Relaxed crystal structures

LaRhSi3 (I4mm), relaxed in r2SCAN:
{"group": "I4mm", "cell": {"a": 4.272, "c": 9.867}, "sites": [["La", "2a", 0, 0, 0], ["Rh", "2a", 0, 0, 0.3456], ["Si", "2a", 0, 0, 0.5884], ["Si", "4b", 0, 0.5, 0.2383]]}

LaRu3Si2 (P6/mmm), relaxed in r2SCAN:
{"group": "P6/mmm", "cell": {"a": 5.937, "c": 3.276}, "sites": [["La", "1a", 0, 0, 0], ["Ru", "3g", 0.5, 0, 0.5], ["Si", "2c", "1/3", "2/3", 0]]}

CaLaSi4 (P6/mmm), relaxed in r2SCAN:
{"group": "P6/mmm", "cell": {"a": 4.078, "c": 8.724}, "sites": [["La", "1a", 0, 0, 0], ["Ca", "1b", 0, 0, 0.5], ["Si", "4h", "1/3", "2/3", 0.257]]}

CaLaAl2Si2 (P-6m2), relaxed in r2SCAN:
{"group": "P-6m2", "cell": {"a": 4.209, "c": 8.892}, "sites": [["La", "1a", 0, 0, 0], ["Ca", "1b", 0, 0, 0.5], ["Al", "2h", "1/3", "2/3", 0.2564], ["Si", "2i", "2/3", "1/3", 0.2544]]}

LaRe2Si2 (I4/mmm), relaxed in r2SCAN:
{"group": "I4/mmm", "cell": {"a": 4.128, "c": 10.734}, "sites": [["La", "2a", 0, 0, 0], ["Re", "4d", 0, 0.5, 0.25], ["Si", "4e", 0, 0, 0.3731]]}

LaReRuSi2 (I-4m2), relaxed in r2SCAN:
{"group": "I-4m2", "cell": {"a": 4.286, "c": 9.923}, "sites": [["La", "2a", 0, 0, 0], ["Re", "2c", 0, 0.5, 0.25], ["Ru", "2d", 0, 0.5, 0.75], ["Si", "4e", 0, 0, 0.3593]]}

LaAlSi2 (P-3m1), relaxed in r2SCAN:
{"group": "P-3m1", "cell": {"a": 4.172, "c": 11.539}, "sites": [["La", "2c", 0, 0, 0.1831], ["Si", "2d", "1/3", "2/3", -0.0053], ["Si", "2d", "1/3", "2/3", 0.359], ["Al", "2d", "1/3", "2/3", 0.5805]]}

BaLaSi4 (I-4m2), relaxed in LDA:
{"group": "I-4m2", "cell": {"a": 4.407, "c": 13.71}, "sites": [["La", "2a", 0, 0, 0], ["Ba", "2c", 0, 0.5, 0.25], ["Si", "4e", 0, 0, 0.4173], ["Si", "4f", 0, 0.5, 0.6624]]}

LaCuSi3 (I4mm), relaxed in LDA:
{"group": "I4mm", "cell": {"a": 4.285, "c": 9.196}, "sites": [["La", "2a", 0, 0, 0], ["Cu", "2a", 0, 0, 0.3597], ["Si", "2a", 0, 0, 0.6147], ["Si", "4b", 0, 0.5, 0.2474]]}

LaIr3Si2 (P6/mmm), relaxed in r2SCAN:
{"group": "P6/mmm", "cell": {"a": 5.632, "c": 3.668}, "sites": [["La", "1a", 0, 0, 0], ["Ir", "3g", 0.5, 0, 0.5], ["Si", "2c", "1/3", "2/3", 0]]}

LaRu2IrSi2 (Cmmm), relaxed in r2SCAN:
{"group": "Cmmm", "cell": {"a": 5.751, "b": 9.817, "c": 3.544}, "sites": [["La", "2a", 0, 0, 0], ["Ir", "2c", 0.5, 0, 0.5], ["Ru", "4f", 0.25, 0.25, 0.5], ["Si", "4i", 0, 0.3323, 0]]}

LaRuIr2Si2 (Cmmm), relaxed in r2SCAN:
{"group": "Cmmm", "cell": {"a": 5.62, "b": 9.888, "c": 3.61}, "sites": [["La", "2a", 0, 0, 0], ["Ru", "2c", 0.5, 0, 0.5], ["Ir", "4f", 0.25, 0.25, 0.5], ["Si", "4i", 0, 0.3351, 0]]}
